Relaxed surfaces of SrC3Li2 (I4/mmm)

Miller indices refer to the conventional cell with roughly a = 3.8 Å, c = 10.2 Å. A slab's termination, or an adsorbate's site, needn't be the most stable one. Unless it was free, the lattice is the bulk crystal's, which may come from another functional.

A (001) slab (18 C, 12 Li and 6 Sr atoms), relaxed in r2SCAN with the first 16 atoms held:
36
Lattice="3.8209 0 0 0 7.6417 0 0 0 30.7066" pbc="T T F"
Li 1.91 0 12.802
Li 0 1.91 12.802
Li 1.91 3.821 12.802
Li 0 5.731 12.802
C 1.91 1.91 14.025
C 1.91 5.731 14.025
Sr 0 0 15.353
C 1.91 1.91 15.353
Sr 0 3.821 15.353
C 1.91 5.731 15.353
C 1.91 1.91 16.682
C 1.91 5.731 16.682
Li 1.91 0 17.904
Li 0 1.91 17.904
Li 1.91 3.821 17.904
Li 0 5.731 17.904
Li 1.91 7.474 7.832
Li 0 5.268 7.978
C 0 7.278 8.699
C 0 3.712 9.144
Sr 1.91 1.94 9.95
C 0 7.483 10.034
C 0 3.759 10.456
Sr 1.91 5.594 10.459
C 0 7.639 11.348
C 0 3.863 11.784
C 0 7.6 18.923
C 0 3.823 19.359
Sr 1.91 5.869 20.248
C 0 0.062 20.25
C 0 3.979 20.673
Sr 1.91 1.881 20.756
C 0 0.109 21.562
C 0 4.185 22.007
Li 0 6.194 22.729
Li 1.91 3.988 22.874

A (112) slab (15 C, 10 Li and 5 Sr atoms), relaxed in r2SCAN:
30
Lattice="5.4035 0 0 0 5.7734 0 0 0 26.1938" pbc="T T F"
C 0 3.314 8.035
Sr 2.702 4.452 8.29
C 0 4.573 8.396
Li 1.153 1.691 8.465
Li 4.25 1.691 8.465
C 0 0.013 8.945
C 2.702 2.079 10.035
Li 1.344 0.415 10.683
Li 4.059 0.415 10.683
C 2.702 3.244 10.674
Sr 0 3.423 10.791
C 2.702 4.411 11.315
C 0 0.8 12.482
C 0 1.98 13.097
Sr 2.702 1.98 13.097
Li 1.369 4.867 13.097
Li 4.034 4.867 13.097
C 0 3.16 13.712
C 2.702 5.324 14.879
Sr 0 0.537 15.402
C 2.702 0.717 15.52
Li 1.344 3.546 15.511
Li 4.059 3.546 15.511
C 2.702 1.882 16.158
C 0 3.947 17.249
Li 1.153 2.27 17.729
Li 4.25 2.27 17.729
C 0 5.161 17.798
Sr 2.702 5.283 17.904
C 0 0.647 18.159

A (101) slab (24 C, 16 Li and 8 Sr atoms), relaxed in r2SCAN:
48
Lattice="5.7734 0 0 2.5287 7.2112 0 0 0 29.713" pbc="T T F"
Sr 3.085 6.907 8.077
Li 5.336 4.09 8.27
Li 3.198 1.078 8.667
C 5.672 6.1 8.729
C 4.822 2.284 9.136
C 6.803 5.713 9.337
C 6.066 1.945 9.474
C 1.475 1.515 9.894
Li 2.971 3.222 10.015
C 2.143 5.424 10.024
Li 4.159 6.549 10.526
Sr 4.357 0.535 11.225
Sr 5.973 3.949 11.334
Li 1.649 1.431 12.186
Li 2.878 5.087 12.15
C 4.68 6.425 12.57
C 3.27 2.937 12.658
C 4.456 2.5 13.048
C 5.842 6.028 13.09
C 5.653 2.046 13.434
C 6.985 5.631 13.622
Li 2.91 7.11 13.905
Li 1.603 3.46 14.017
Sr 4.377 4.543 14.811
Sr 3.377 0.836 14.902
Li 6.151 1.919 15.696
Li 7.373 5.48 15.808
C 3.298 6.959 16.091
C 2.101 3.333 16.279
C 4.44 6.562 16.623
C 3.298 2.879 16.665
C 4.484 2.442 17.055
C 5.602 6.165 17.143
Li 6.105 3.948 17.527
Li 4.876 0.292 17.563
Sr 1.781 1.43 18.379
Sr 3.397 4.844 18.488
Li 6.123 6.042 19.187
Li 4.783 2.157 19.698
C 8.139 7.166 19.689
C 6.279 3.864 19.819
C 1.688 3.434 20.239
C 3.48 6.878 20.376
C 2.932 3.095 20.577
Li 4.555 4.301 21.046
C 4.61 6.49 20.984
Li 2.418 1.289 21.443
Sr 7.197 5.684 21.636

A (213) slab (42 C, 28 Li and 14 Sr atoms), relaxed in r2SCAN:
84
Lattice="8.5437 0 0 -1.7087 11.4196 0 0 0 26.0883" pbc="T T F"
Li 0.972 3.006 8.049
C 2.513 1.488 8.142
Sr -1.511 10.91 8.058
Li 0.132 8.365 8.311
C 1.804 7.227 8.391
C 2.576 0.251 8.56
C 1.764 5.932 8.592
Li 3.274 3.28 8.809
Li 2.336 9.011 9.028
C 1.884 4.698 9.071
C 0.84 10.459 9.132
Sr 5.046 0.771 9.242
Sr 4.242 6.593 9.153
C 7.661 2.343 9.381
C 6.787 8.204 9.436
Li 6.152 3.828 9.772
C 7.639 1.141 9.911
C 6.81 6.96 9.9
Li 5.224 9.454 10.011
Li -0.023 4.231 10.065
C 6.761 5.768 10.507
Li -0.731 9.773 10.547
C 5.898 11.342 10.471
Sr 1.669 1.614 10.707
C 4.403 3.053 10.899
Sr 0.844 6.896 10.88
C 3.52 8.802 11.043
Li 2.661 4.524 11.053
Li 1.678 10.238 11.173
C 4.301 1.87 11.512
C 3.438 7.579 11.564
Li 5.143 4.965 11.821
Li 4.276 10.655 11.914
C 4.237 0.681 12.09
C 3.402 6.381 12.131
Sr 6.855 2.195 12.314
C 0.87 3.972 12.384
Sr 5.994 7.818 12.377
Li 7.65 5.298 12.602
C 0.021 9.513 12.571
Li 6.868 11.015 12.682
C 0.849 2.783 12.97
C 0.006 8.296 13.119
Li 2.53 0.064 13.406
C 0.834 1.566 13.517
Li 1.748 5.781 13.486
Sr 3.404 3.261 13.711
C -0.016 7.107 13.704
Sr 2.543 8.884 13.774
C 5.996 4.699 13.958
C 5.161 10.398 13.998
Li 5.123 0.424 14.175
Li 4.255 6.114 14.268
C 5.96 3.5 14.524
C 5.097 9.209 14.577
Li 7.72 0.841 14.915
C 5.878 2.277 15.045
Li 6.737 6.556 15.035
Sr 0.01 4.183 15.209
C 4.995 8.026 15.189
Sr -0.815 9.465 15.381
Li 1.586 1.306 15.542
C 2.637 5.311 15.581
C 1.792 11.157 15.617
Li 0.877 6.849 16.023
Li 4.174 1.625 16.078
C 2.588 4.119 16.188
C 1.759 9.938 16.177
Li 3.246 7.252 16.317
C 2.611 2.875 16.652
C 1.737 8.736 16.707
Sr 4.352 10.309 16.846
Sr 5.156 4.486 16.935
C 0.014 0.62 16.956
C 7.514 6.381 17.017
Li 7.062 2.069 17.06
Li 6.124 7.799 17.279
C 7.634 5.147 17.496
C 6.822 10.828 17.528
C 7.594 3.852 17.697
Li 0.722 2.714 17.777
C 6.885 9.591 17.946
Sr 2.365 0.169 18.031
Li -0.118 8.073 18.039

A (213) slab (21 C, 14 Li and 7 Sr atoms), relaxed in r2SCAN with the first 16 atoms held:
42
Lattice="5.7734 0 0 1.2643 8.4496 0 0 0 25.9211" pbc="T T F"
C 3.335 4.684 10.921
Li 1.622 3.213 11.136
C 4.509 4.509 11.517
Li 1.622 5.804 11.899
C 5.683 4.333 12.114
Sr 4.509 7.1 12.281
C 2.071 1.418 12.448
Li 1.622 8.396 12.662
C 3.245 1.242 13.044
Li 6.131 2.538 13.426
C 4.419 1.067 13.64
Sr 3.245 3.834 13.808
C 2.071 6.601 13.975
Li 6.131 5.13 14.189
C 3.245 6.426 14.571
Li 6.131 7.721 14.953
Sr 0.025 0.134 7.802
C 4.549 2.604 8.226
Li 2.935 1.369 8.313
C 5.806 2.548 8.58
Li 2.892 3.672 8.849
C 1.261 2.373 9.056
Sr 5.631 5.12 9.128
C 4.524 7.953 9.497
Li 2.918 6.535 9.771
C 5.74 7.745 9.96
Li 1.643 0.634 10.403
C 1.207 7.537 10.406
Sr 4.578 1.899 10.851
C 4.415 6.2 15.162
Sr 1.91 0.661 15.344
C 0.811 3.418 15.465
Li 4.905 1.87 15.858
C 1.973 3.203 16.081
Li 4.857 4.265 16.302
C 3.198 3.016 16.531
Sr 2.078 5.754 16.909
C 6.538 8.397 16.954
Li 4.862 7.264 17.159
C 1.951 8.327 17.548
C 3.203 8.101 17.855
Li 3.491 1.213 17.951

A (114) slab (18 C, 12 Li and 6 Sr atoms), relaxed in r2SCAN:
36
Lattice="5.4035 0 0 2.7018 7.4317 0 0 0 26.6059" pbc="T T F"
Li 3.983 0.727 7.964
C 4.892 2.485 8.005
Sr 2.332 3.176 8.446
C 5.137 3.56 8.709
C 5.55 4.531 9.549
C 2.776 0.581 9.747
Li 4.269 6.282 9.667
Li 6.645 6.214 9.882
C 2.728 1.575 10.622
Sr 5.397 1.679 10.598
Li 4.066 4.35 11.329
Li 6.787 4.312 11.382
C 2.749 6.148 11.416
C 2.696 2.553 11.517
C 2.71 7.063 12.38
Sr 5.394 7.115 12.557
C 5.422 4.098 13.238
Li 1.337 2.307 13.303
Li 4.067 2.308 13.303
C 5.385 0.518 13.368
Sr 2.711 4.932 14.048
C 5.396 4.984 14.225
C 2.707 2.062 15.088
Li 4.02 0.303 15.224
C 5.356 5.899 15.19
Li 1.337 0.265 15.277
Sr 5.41 2.936 16.008
C 2.676 3.041 15.984
Li 6.864 5.833 16.724
C 2.628 4.034 16.859
Li 3.836 5.765 16.938
C 5.257 0.085 17.057
C 5.67 1.055 17.897
Sr 3.071 1.44 18.16
C 5.915 2.13 18.601
Li 1.42 3.888 18.642

A (113) slab (30 C, 20 Li and 10 Sr atoms), relaxed in r2SCAN with the first 22 atoms held:
60
Lattice="5.4035 0 0 2.7018 13.0317 0 0 0 26.5724" pbc="T T F"
C 2.702 3.355 11.468
C 2.702 7.991 11.7
Sr 5.404 7.991 11.7
C 2.702 12.626 11.931
Li 4.053 10.828 12.228
Li 6.754 10.828 12.228
C 2.702 9.031 12.526
Sr 2.702 0.634 12.757
C 5.404 0.634 12.757
C 5.404 5.27 12.989
Li 1.351 3.472 13.286
Li 4.053 3.472 13.286
C 5.404 1.675 13.583
Sr 2.702 6.31 13.815
C 5.404 6.31 13.815
C 5.404 10.946 14.047
Li 4.053 9.148 14.344
Li 6.754 9.148 14.344
C 5.404 7.35 14.641
Sr 2.702 11.986 14.873
C 5.404 11.986 14.873
C 2.702 3.59 15.105
C 5.404 2.725 8.03
Li 1.292 1.16 8.156
Li 4.112 1.16 8.156
Sr 2.702 3.971 8.506
C 5.404 3.919 8.58
C 5.404 8.54 9.1
Li 4.244 6.849 9.154
Li 6.563 6.849 9.154
C 5.404 5.06 9.278
Sr 2.702 9.629 9.472
C 5.404 9.719 9.677
C 2.702 1.307 9.773
Li 4.16 12.522 10.235
Li 6.647 12.522 10.235
C 5.404 10.84 10.396
C 2.702 2.339 10.618
Sr 5.404 2.458 10.798
C 2.702 6.959 10.842
Li 1.361 5.192 11.172
Li 4.042 5.192 11.172
Li 1.395 1.857 15.488
Li 4.009 1.857 15.488
C 5.404 13.007 15.726
C 2.702 4.659 15.874
Sr 5.404 4.607 16.033
C 2.702 9.215 16.189
Li 3.887 7.472 16.362
Li 6.92 7.472 16.362
C 2.702 5.794 16.553
C 2.702 10.323 16.941
Sr 5.404 10.455 17.044
C 5.404 1.94 17.178
Li 1.177 0.207 17.451
Li 4.226 0.207 17.451
C 2.702 11.499 17.525
C 5.404 2.941 18.06
Sr 2.702 4.148 18.638
C 5.404 4.072 18.738

A (323) slab (66 C, 44 Li and 22 Sr atoms), relaxed in r2SCAN:
132
Lattice="9.5775 0 0 -3.7096 15.3739 0 0 0 26.5293" pbc="T T F"
Sr 5.555 14.458 7.907
Li 0.519 2.983 8.041
Li 7.537 5.409 8.019
C -0.436 15.013 8.103
C 0.319 6.008 8.236
C 0.884 7.189 8.238
Li -2.172 11.192 8.157
Li -0.313 8.801 8.262
C -1.309 14.07 8.288
Li 2.798 1.585 8.495
C -0.085 4.756 8.489
Sr 2.894 5.316 8.576
C -2.098 13.071 8.724
C 5.696 4.79 8.823
Sr 0.806 12.596 8.754
C 3.878 12.609 8.937
Li 2.258 8.459 9.012
Li 4.823 0.519 9.073
C 5.045 3.674 9.088
C 3.2 11.497 9.195
C -1.566 9.856 9.533
C 4.437 2.578 9.554
C 2.501 10.454 9.638
C 0.807 1.841 9.683
Sr 7.552 2.882 9.668
Li 5.677 6.62 9.711
Sr 5.129 9.692 9.888
Li 3.339 14.383 9.896
C -0.007 0.889 10.118
C -1.971 8.724 10.124
Li 5.675 12.94 10.138
Li 0.541 3.95 10.468
Li -1.727 11.813 10.484
C 3.633 7.175 10.621
C 5.091 15.297 10.605
Li 2.651 2.742 10.844
Sr 0.004 6.7 10.8
C 7.066 7.752 10.836
Li 0.607 10.336 10.814
Sr -1.415 14.963 10.768
C 1.558 14.614 11.027
C 2.898 6.155 11.071
C 0.811 13.546 11.3
Li 4.884 1.437 11.455
C 2.231 5.069 11.48
Li 2.774 9.09 11.452
C 0.076 12.482 11.599
Sr 5.023 4.515 11.666
Sr 3.062 12.158 11.787
C 8.3 4.282 11.914
Li 7.026 0.156 12.015
C 6.085 11.925 11.979
Li 5.279 7.73 12.065
C 7.45 3.342 12.295
C 5.363 10.854 12.312
Li 5.601 14.086 12.484
Li 7.43 6.411 12.587
C 4.632 9.798 12.645
C 6.629 2.356 12.671
Sr -1.796 9.683 12.676
C 2.962 1.69 12.768
Sr -0.063 1.754 12.84
C 1.033 9.218 12.776
Li -1.638 12.788 13.049
Li 0.228 5.009 13.242
C 0.381 8.149 13.243
C 2.337 0.642 13.286
Li 2.49 3.781 13.287
Li 0.647 11.376 13.48
Sr 2.781 7.037 13.69
C -0.244 7.101 13.761
C -2.025 14.947 13.754
Li 4.865 2.379 13.942
C 5.666 6.434 13.858
C 3.954 14.366 13.884
Sr 0.804 14.481 13.853
Li 2.985 10.078 14.045
C 4.845 5.448 14.235
C 3.223 13.311 14.217
Li 7.016 1.061 14.464
Li 5.27 8.634 14.515
C 3.995 4.508 14.615
C 2.501 12.239 14.551
Sr 5.524 12.006 14.743
Sr 7.273 4.275 14.863
C -1.067 11.682 14.93
C 0.487 3.722 15.049
Li 7.411 7.353 15.074
Li 5.812 15.074 15.078
C -1.803 10.618 15.229
C -0.18 2.635 15.459
C 7.028 9.55 15.503
C 5.229 1.038 15.693
Sr 2.714 2.09 15.73
Li 0.067 6.049 15.685
Li -1.599 13.828 15.716
Sr 0.424 9.201 15.761
C 8.662 1.615 15.908
C 3.495 8.868 15.924
Li 0.735 12.351 16.046
Li 2.178 4.84 16.061
C 4.69 0.066 16.405
C 2.725 7.901 16.411
Li 2.911 11.224 16.391
Li 5.247 9.781 16.633
Sr 3.457 14.473 16.641
Li 6.619 2.17 16.818
C 1.911 6.949 16.846
Sr 4.743 5.908 16.861
C 6.085 13.711 16.892
C 7.859 6.212 16.975
C 0.574 14.308 16.996
C 5.386 12.667 17.334
C 7.25 5.117 17.441
Li 0.46 0.332 17.517
Li 7.473 8.271 17.456
C 4.708 11.555 17.593
C 6.6 4 17.706
C 1.107 11.094 17.805
Sr -1.797 11.569 17.775
Sr -0.176 3.474 17.953
C 2.804 4.034 18.04
Li -0.08 7.206 18.034
C 0.317 10.095 18.242
C 1.834 1.601 18.291
C 2.399 2.782 18.293
Li -0.679 15.363 18.267
C -0.556 9.152 18.426
Li 1.181 12.972 18.372
Li 4.759 3.382 18.51
Li 2.199 5.808 18.489
Sr 3.031 9.706 18.622

A (310) slab (27 C, 18 Li and 9 Sr atoms), relaxed in r2SCAN:
54
Lattice="7.9076 0 0 -1.3234 7.7961 0 0 0 26.2743" pbc="T T F"
Li 3.881 6.881 7.974
Sr 0.434 1.093 8.157
C 3.201 3.821 8.351
C 2.415 2.767 8.503
C 3.876 4.951 8.523
Li 5.973 4.59 8.893
Li 3.341 0.96 8.974
C 5.451 0.6 9.396
C 6.166 1.716 9.47
Sr 1.205 5.049 9.514
C 6.967 2.76 9.678
Li 4.458 6.256 10.133
C 1.784 0.131 10.371
Li 1.305 2.324 10.375
C -0.429 6.94 10.563
Sr 4.272 3.21 10.735
C 6.641 5.948 10.812
Li 2.594 7.745 11.219
Li 7.201 3.904 11.448
Sr 6.922 0.684 11.84
C 2.4 4.722 11.982
C 3.242 5.735 11.956
C 1.54 3.701 12.05
Li 2.148 1.615 12.604
Li 5.411 5.443 12.582
C 4.3 1.314 13.016
C 5.138 2.339 13.137
Sr 0.523 6.237 13.137
C 5.976 3.364 13.259
Li 0.221 3.063 13.67
Li 3.542 7.03 13.692
C 0.829 0.977 14.224
C 5.712 6.738 14.319
C 6.554 7.752 14.292
Sr 3.354 3.993 14.434
Li 3.076 0.773 14.826
Li 6.359 4.728 15.056
Sr 6.004 1.467 15.539
C 2.313 6.526 15.462
C 1.475 5.534 15.712
Li 1.064 2.353 15.899
C 0.585 4.547 15.903
Li 4.495 6.217 16.141
C 3.31 1.918 16.597
C 4.111 2.962 16.804
Sr -0.16 7.425 16.76
C 4.825 4.078 16.878
Li 6.936 3.718 17.3
Li 4.304 0.088 17.381
C -0.046 1.91 17.771
C 5.078 7.522 17.752
C 7.076 0.857 17.923
Sr 1.935 3.584 18.117
Li 5.072 5.593 18.301

A (323) slab (33 C, 22 Li and 11 Sr atoms), relaxed in r2SCAN with the first 25 atoms held:
66
Lattice="7.9076 0 0 2.2465 9.3103 0 0 0 26.4185" pbc="T T F"
C 2.769 4.036 11.241
Li 7.646 4.989 11.494
C 3.626 3.101 11.636
Sr 4.615 5.943 11.747
C 5.605 8.784 11.858
Li 9.492 6.896 12
C 6.462 7.849 12.253
Li 3.431 8.802 12.506
C 7.319 6.914 12.648
Sr 6.061 0.445 12.759
C 7.051 3.287 12.87
Li 3.031 1.399 13.012
C 7.908 2.352 13.265
Li 4.877 3.305 13.518
C 0.857 1.417 13.66
Sr 1.846 4.259 13.771
C 2.835 7.1 13.881
Li 6.723 5.212 14.023
C 3.692 6.165 14.276
Li 8.569 7.119 14.529
C 4.549 5.231 14.671
Sr 5.539 8.072 14.782
C 4.281 1.603 14.893
Li 2.508 9.025 15.035
C 5.138 0.668 15.288
Sr 3.177 8.799 7.757
Li 4.869 1.013 8.094
C 1.06 2.741 8.212
C 1.994 1.836 8.337
Li 6.931 2.835 8.554
C 2.945 0.938 8.655
Sr 3.523 3.976 8.655
Li 8.4 4.62 8.992
C 4.504 6.691 9.005
C 5.428 5.752 9.174
C 6.317 4.815 9.497
Sr 7.107 7.77 9.597
C 6.097 1.13 9.777
Li 2.538 6.678 9.751
C 6.995 0.214 10.104
Li 4.397 8.571 10.162
Li 4.008 1.248 10.501
C 2.223 8.619 10.503
Sr 1.008 2.024 10.81
Li 5.797 3.111 10.937
C 1.913 4.979 10.851
Li 2.044 1.617 15.586
C 8.217 9.01 15.638
Sr 6.791 2.92 15.757
C 8.087 5.469 15.899
Li 3.861 3.462 16.021
C 8.877 4.523 16.374
C 1.792 3.526 16.698
Li 7.593 7.291 16.801
Sr 3.196 6.172 16.889
C 3.71 9.228 16.976
C 4.658 8.35 17.311
Li 7.321 0.139 17.375
Li 6.156 5.454 17.549
C 5.637 7.493 17.485
Sr 4.278 0.813 17.849
Li 0.862 1.87 17.879
C 4.841 3.716 17.968
C 6.721 1.904 18.222
C 5.853 2.889 18.234
Li 2.912 3.646 18.419

A (110) slab (15 C, 10 Li and 5 Sr atoms), relaxed in r2SCAN:
30
Lattice="5.4035 0 0 -2.7018 5.1022 0 0 0 28.9088" pbc="T T F"
Li 1.351 2.551 8.014
C 2.702 0 9.018
Sr 0 0 9.145
C 2.478 1.303 9.111
C 0.224 3.8 9.111
Li -1.351 2.551 10.325
Li 1.351 2.551 10.471
Sr 2.702 0 11.729
C -0.051 1.326 11.75
C 2.752 3.776 11.75
C 0 0 11.769
Li -1.351 2.551 13.088
Li 1.351 2.551 13.12
Sr 0 0 14.454
C 2.702 0 14.454
C 2.679 1.329 14.454
C 0.022 3.774 14.454
Li -1.351 2.551 15.821
Li 1.351 2.551 15.789
C 0 0 17.14
Sr 2.702 0 17.18
C -0.051 1.326 17.159
C 2.752 3.776 17.159
Li 1.351 2.551 18.438
Li -1.351 2.551 18.584
Sr 0 0 19.764
C 2.478 1.303 19.797
C 0.224 3.8 19.797
C 2.702 0 19.891
Li 1.351 2.551 20.895
